Relaxed structures from a DFT study of SiHBr2 adsorbed on Si-terminated tetragonal WSi2(112)

They can include metastable forms and reference structures, such as a clean host or a free molecule. Learned potentials proposed many of the starting structures, and made any amorphous part.

A slab (Br2HSi61W24), relaxed in rev-vdW-DF2 with the first 48 atoms held:
88
Lattice="12.8777 0 0 -3.2607 9.6582 0 0 0 25" pbc="T T F"
Si 3.079 3.092 6
Si 9.518 3.092 6
Si -0.154 6.311 6
Si 6.285 6.311 6
Si 3.051 9.531 6
Si 9.49 9.531 6
Si 5.51 2.3 6.67
Si 11.949 2.3 6.67
Si 2.276 5.519 6.67
Si 8.715 5.519 6.67
Si -0.957 8.739 6.67
Si 5.482 8.739 6.67
W 1.479 1.485 7.322
W 7.918 1.485 7.322
W 4.685 4.705 7.322
W 11.124 4.705 7.322
W 1.451 7.924 7.322
W 7.89 7.924 7.322
Si 3.887 0.671 7.973
Si 10.326 0.671 7.973
Si 0.654 3.89 7.973
Si 7.093 3.89 7.973
Si 3.86 7.109 7.973
Si 10.299 7.109 7.973
Si 3.085 3.098 8.643
Si 9.524 3.098 8.643
Si -0.148 6.317 8.643
Si 6.29 6.317 8.643
Si 3.057 9.537 8.643
Si 9.496 9.537 8.643
W 5.493 2.283 9.294
W 11.932 2.283 9.294
W 2.26 5.503 9.294
W 8.699 5.503 9.294
W -0.973 8.722 9.294
W 5.465 8.722 9.294
Si 1.462 1.468 9.946
Si 7.901 1.468 9.946
Si 4.668 4.688 9.946
Si 11.107 4.688 9.946
Si 1.435 7.907 9.946
Si 7.874 7.907 9.946
Si 3.893 0.676 10.616
Si 10.332 0.676 10.616
Si 0.66 3.896 10.616
Si 7.099 3.896 10.616
Si 3.866 7.115 10.616
Si 10.304 7.115 10.616
W 3.072 3.081 11.27
W 9.524 3.07 11.33
W -0.158 6.306 11.277
W 6.277 6.316 11.26
W 3.047 9.531 11.283
W 9.487 9.53 11.299
Si 5.503 2.292 11.882
Si 11.921 2.318 11.886
Si 2.269 5.524 11.871
Si 8.725 5.51 11.883
Si -0.958 8.724 11.888
Si 5.455 8.745 11.868
Si 1.522 1.45 12.658
Si 4.646 4.661 12.737
Si 7.853 7.899 12.696
Si 7.9 1.474 12.763
Si 11.138 4.689 12.788
Si 1.444 7.891 12.76
W 3.923 0.704 13.189
W 10.356 0.655 13.243
W 0.712 3.927 13.175
W 7.093 3.942 13.162
W 3.886 7.137 13.178
W 10.329 7.141 13.18
Si 6.243 6.263 13.842
Si 3.092 3.046 13.895
Si 9.44 3.313 13.925
Si -0.139 6.253 13.901
Si 9.464 9.403 13.928
Si 3.085 9.505 13.9
Si -0.395 2.046 14.348
Si 5.65 2.279 14.405
Si 2.501 5.428 14.365
Si 8.614 5.758 14.417
Si -0.695 8.605 14.394
Si 5.677 8.58 14.478
Si 9.825 1.596 15.452
H 8.677 1.582 16.405
Br 5.711 8.253 16.761
Br 11.593 2.096 16.922

A slab (Br2HSi61W24), relaxed in rev-vdW-DF2 with the first 48 atoms held:
88
Lattice="12.8777 0 0 -3.2607 9.6582 0 0 0 25" pbc="T T F"
Si 3.079 3.092 6
Si 9.518 3.092 6
Si -0.154 6.311 6
Si 6.285 6.311 6
Si 3.051 9.531 6
Si 9.49 9.531 6
Si 5.51 2.3 6.67
Si 11.949 2.3 6.67
Si 2.276 5.519 6.67
Si 8.715 5.519 6.67
Si -0.957 8.739 6.67
Si 5.482 8.739 6.67
W 1.479 1.485 7.322
W 7.918 1.485 7.322
W 4.685 4.705 7.322
W 11.124 4.705 7.322
W 1.451 7.924 7.322
W 7.89 7.924 7.322
Si 3.887 0.671 7.973
Si 10.326 0.671 7.973
Si 0.654 3.89 7.973
Si 7.093 3.89 7.973
Si 3.86 7.109 7.973
Si 10.299 7.109 7.973
Si 3.085 3.098 8.643
Si 9.524 3.098 8.643
Si -0.148 6.317 8.643
Si 6.29 6.317 8.643
Si 3.057 9.537 8.643
Si 9.496 9.537 8.643
W 5.493 2.283 9.294
W 11.932 2.283 9.294
W 2.26 5.503 9.294
W 8.699 5.503 9.294
W -0.973 8.722 9.294
W 5.465 8.722 9.294
Si 1.462 1.468 9.946
Si 7.901 1.468 9.946
Si 4.668 4.688 9.946
Si 11.107 4.688 9.946
Si 1.435 7.907 9.946
Si 7.874 7.907 9.946
Si 3.893 0.676 10.616
Si 10.332 0.676 10.616
Si 0.66 3.896 10.616
Si 7.099 3.896 10.616
Si 3.866 7.115 10.616
Si 10.304 7.115 10.616
W 3.086 3.086 11.264
W 9.516 3.089 11.274
W -0.16 6.315 11.268
W 6.284 6.309 11.271
W 3.047 9.528 11.272
W 9.49 9.53 11.277
Si 5.501 2.299 11.88
Si 11.945 2.3 11.869
Si 2.278 5.519 11.874
Si 8.711 5.517 11.877
Si -0.965 8.737 11.877
Si 5.472 8.737 11.877
Si 1.462 1.467 12.774
Si 7.901 1.454 12.765
Si 4.668 4.672 12.765
Si 11.116 4.67 12.772
Si 1.434 7.891 12.755
Si 7.877 7.891 12.76
W 3.911 0.699 13.179
W 10.348 0.698 13.173
W 0.685 3.917 13.15
W 7.124 3.921 13.18
W 3.887 7.14 13.185
W 10.329 7.143 13.186
Si 3.075 3.048 13.889
Si 9.536 3.037 13.892
Si -0.15 6.25 13.893
Si 6.29 6.266 13.887
Si 3.055 9.488 13.888
Si 9.479 9.498 13.889
Si -0.728 2.205 14.449
Si 5.7 2.216 14.381
Si 2.418 5.446 14.364
Si 8.922 5.425 14.373
Si -0.76 8.647 14.375
Si 5.695 8.651 14.371
Si -0.676 2.339 16.785
Br 1.476 2.135 17.406
Br -1.437 4.368 17.389
H 11.433 1.335 17.578

A slab (Br2HSi61W24), relaxed in rev-vdW-DF2 with the first 48 atoms held:
88
Lattice="12.8777 0 0 -3.2607 9.6582 0 0 0 25" pbc="T T F"
Si 3.079 3.092 6
Si 9.518 3.092 6
Si -0.154 6.311 6
Si 6.285 6.311 6
Si 3.051 9.531 6
Si 9.49 9.531 6
Si 5.51 2.3 6.67
Si 11.949 2.3 6.67
Si 2.276 5.519 6.67
Si 8.715 5.519 6.67
Si -0.957 8.739 6.67
Si 5.482 8.739 6.67
W 1.479 1.485 7.322
W 7.918 1.485 7.322
W 4.685 4.705 7.322
W 11.124 4.705 7.322
W 1.451 7.924 7.322
W 7.89 7.924 7.322
Si 3.887 0.671 7.973
Si 10.326 0.671 7.973
Si 0.654 3.89 7.973
Si 7.093 3.89 7.973
Si 3.86 7.109 7.973
Si 10.299 7.109 7.973
Si 3.085 3.098 8.643
Si 9.524 3.098 8.643
Si -0.148 6.317 8.643
Si 6.29 6.317 8.643
Si 3.057 9.537 8.643
Si 9.496 9.537 8.643
W 5.493 2.283 9.294
W 11.932 2.283 9.294
W 2.26 5.503 9.294
W 8.699 5.503 9.294
W -0.973 8.722 9.294
W 5.465 8.722 9.294
Si 1.462 1.468 9.946
Si 7.901 1.468 9.946
Si 4.668 4.688 9.946
Si 11.107 4.688 9.946
Si 1.435 7.907 9.946
Si 7.874 7.907 9.946
Si 3.893 0.676 10.616
Si 10.332 0.676 10.616
Si 0.66 3.896 10.616
Si 7.099 3.896 10.616
Si 3.866 7.115 10.616
Si 10.304 7.115 10.616
W 3.085 3.087 11.264
W 9.517 3.091 11.278
W -0.16 6.314 11.268
W 6.284 6.309 11.273
W 3.047 9.528 11.272
W 9.49 9.529 11.272
Si 5.501 2.299 11.879
Si 11.947 2.298 11.873
Si 2.277 5.519 11.874
Si 8.711 5.517 11.878
Si -0.964 8.737 11.877
Si 5.471 8.738 11.876
Si 1.46 1.466 12.772
Si 7.902 1.454 12.767
Si 4.669 4.671 12.761
Si 11.117 4.673 12.763
Si 1.434 7.891 12.759
Si 7.878 7.892 12.755
W 3.91 0.7 13.177
W 10.351 0.699 13.169
W 0.682 3.917 13.157
W 7.123 3.921 13.18
W 3.888 7.14 13.184
W 10.329 7.142 13.185
Si 3.074 3.043 13.891
Si 9.536 3.035 13.9
Si -0.148 6.255 13.887
Si 6.29 6.263 13.89
Si 3.055 9.487 13.889
Si 9.473 9.491 13.886
Si 5.698 2.215 14.38
Si 2.435 5.435 14.36
Si 8.92 5.426 14.376
Si 5.709 8.644 14.364
Si -0.767 8.653 14.375
Si -0.712 2.189 14.465
Si -0.546 1.985 16.803
Br 1.626 2.264 17.33
Br 8.453 9.585 17.464
H 11.564 2.954 17.64

A slab (Br2HSi61W24), relaxed in rev-vdW-DF2 with the first 48 atoms held:
88
Lattice="12.8777 0 0 -3.2607 9.6582 0 0 0 25" pbc="T T F"
Si 3.079 3.092 6
Si 9.518 3.092 6
Si -0.154 6.311 6
Si 6.285 6.311 6
Si 3.051 9.531 6
Si 9.49 9.531 6
Si 5.51 2.3 6.67
Si 11.949 2.3 6.67
Si 2.276 5.519 6.67
Si 8.715 5.519 6.67
Si -0.957 8.739 6.67
Si 5.482 8.739 6.67
W 1.479 1.485 7.322
W 7.918 1.485 7.322
W 4.685 4.705 7.322
W 11.124 4.705 7.322
W 1.451 7.924 7.322
W 7.89 7.924 7.322
Si 3.887 0.671 7.973
Si 10.326 0.671 7.973
Si 0.654 3.89 7.973
Si 7.093 3.89 7.973
Si 3.86 7.109 7.973
Si 10.299 7.109 7.973
Si 3.085 3.098 8.643
Si 9.524 3.098 8.643
Si -0.148 6.317 8.643
Si 6.29 6.317 8.643
Si 3.057 9.537 8.643
Si 9.496 9.537 8.643
W 5.493 2.283 9.294
W 11.932 2.283 9.294
W 2.26 5.503 9.294
W 8.699 5.503 9.294
W -0.973 8.722 9.294
W 5.465 8.722 9.294
Si 1.462 1.468 9.946
Si 7.901 1.468 9.946
Si 4.668 4.688 9.946
Si 11.107 4.688 9.946
Si 1.435 7.907 9.946
Si 7.874 7.907 9.946
Si 3.893 0.676 10.616
Si 10.332 0.676 10.616
Si 0.66 3.896 10.616
Si 7.099 3.896 10.616
Si 3.866 7.115 10.616
Si 10.304 7.115 10.616
W 3.076 3.09 11.277
W 9.515 3.086 11.296
W -0.155 6.304 11.267
W 6.281 6.313 11.28
W 3.047 9.53 11.266
W 9.47 9.53 11.332
Si 5.502 2.298 11.874
Si 11.972 2.265 11.885
Si 2.278 5.52 11.872
Si 8.7 5.518 11.888
Si -0.963 8.745 11.89
Si 5.48 8.719 11.874
Si 7.873 1.469 12.728
Si 4.657 4.69 12.749
Si 11.089 4.721 12.652
Si 1.428 7.889 12.719
Si 1.464 1.496 12.797
Si 7.869 7.919 12.761
W 3.92 0.709 13.173
W 10.316 0.705 13.232
W 0.698 3.947 13.178
W 7.122 3.929 13.191
W 3.878 7.141 13.181
W 10.353 7.103 13.165
Si 3.055 3.088 13.895
Si 9.396 3.069 13.928
Si -0.167 6.266 13.882
Si 6.231 6.359 13.899
Si -3.141 9.444 13.939
Si 2.965 9.533 13.852
Si 11.7 2.806 14.349
Si 5.458 2.469 14.386
Si 2.361 5.564 14.374
Si 8.612 5.758 14.397
Si -0.657 8.593 14.427
Si 5.23 9.065 14.477
Si 11.244 0.142 15.433
H 7.949 8.66 16.394
Br 4.968 9.082 16.767
Br 11.732 1.925 16.903

A slab (Br2HSi61W24), relaxed in rev-vdW-DF2 with the first 48 atoms held:
88
Lattice="12.8777 0 0 -3.2607 9.6582 0 0 0 25" pbc="T T F"
Si 3.079 3.092 6
Si 9.518 3.092 6
Si -0.154 6.311 6
Si 6.285 6.311 6
Si 3.051 9.531 6
Si 9.49 9.531 6
Si 5.51 2.3 6.67
Si 11.949 2.3 6.67
Si 2.276 5.519 6.67
Si 8.715 5.519 6.67
Si -0.957 8.739 6.67
Si 5.482 8.739 6.67
W 1.479 1.485 7.322
W 7.918 1.485 7.322
W 4.685 4.705 7.322
W 11.124 4.705 7.322
W 1.451 7.924 7.322
W 7.89 7.924 7.322
Si 3.887 0.671 7.973
Si 10.326 0.671 7.973
Si 0.654 3.89 7.973
Si 7.093 3.89 7.973
Si 3.86 7.109 7.973
Si 10.299 7.109 7.973
Si 3.085 3.098 8.643
Si 9.524 3.098 8.643
Si -0.148 6.317 8.643
Si 6.29 6.317 8.643
Si 3.057 9.537 8.643
Si 9.496 9.537 8.643
W 5.493 2.283 9.294
W 11.932 2.283 9.294
W 2.26 5.503 9.294
W 8.699 5.503 9.294
W -0.973 8.722 9.294
W 5.465 8.722 9.294
Si 1.462 1.468 9.946
Si 7.901 1.468 9.946
Si 4.668 4.688 9.946
Si 11.107 4.688 9.946
Si 1.435 7.907 9.946
Si 7.874 7.907 9.946
Si 3.893 0.676 10.616
Si 10.332 0.676 10.616
Si 0.66 3.896 10.616
Si 7.099 3.896 10.616
Si 3.866 7.115 10.616
Si 10.304 7.115 10.616
W 3.073 3.095 11.268
W 9.517 3.09 11.271
W -0.154 6.311 11.277
W 6.281 6.309 11.272
W 3.058 9.525 11.263
W 9.489 9.528 11.274
Si 5.512 2.299 11.874
Si 11.944 2.298 11.877
Si 2.269 5.518 11.877
Si 8.705 5.517 11.877
Si -0.96 8.738 11.869
Si 5.473 8.738 11.879
Si 1.471 1.451 12.772
Si 7.902 1.453 12.765
Si 4.668 4.671 12.755
Si 11.11 4.672 12.759
Si 1.435 7.906 12.774
Si 7.873 7.892 12.764
W 3.918 0.698 13.15
W 10.358 0.701 13.18
W 0.684 3.924 13.186
W 7.121 3.92 13.185
W 3.884 7.138 13.179
W 10.321 7.137 13.174
Si 3.083 3.031 13.893
Si 9.524 3.045 13.887
Si -0.166 6.28 13.888
Si 6.288 6.267 13.888
Si 3.048 9.488 13.889
Si 9.508 9.476 13.892
Si -0.72 2.204 14.373
Si 5.649 2.228 14.364
Si 2.473 5.428 14.375
Si 8.931 5.429 14.37
Si -0.756 8.646 14.449
Si 5.676 8.652 14.381
Si -0.72 8.784 16.786
Br 1.801 1.167 17.377
Br 1.423 8.555 17.426
H -1.511 7.794 17.573
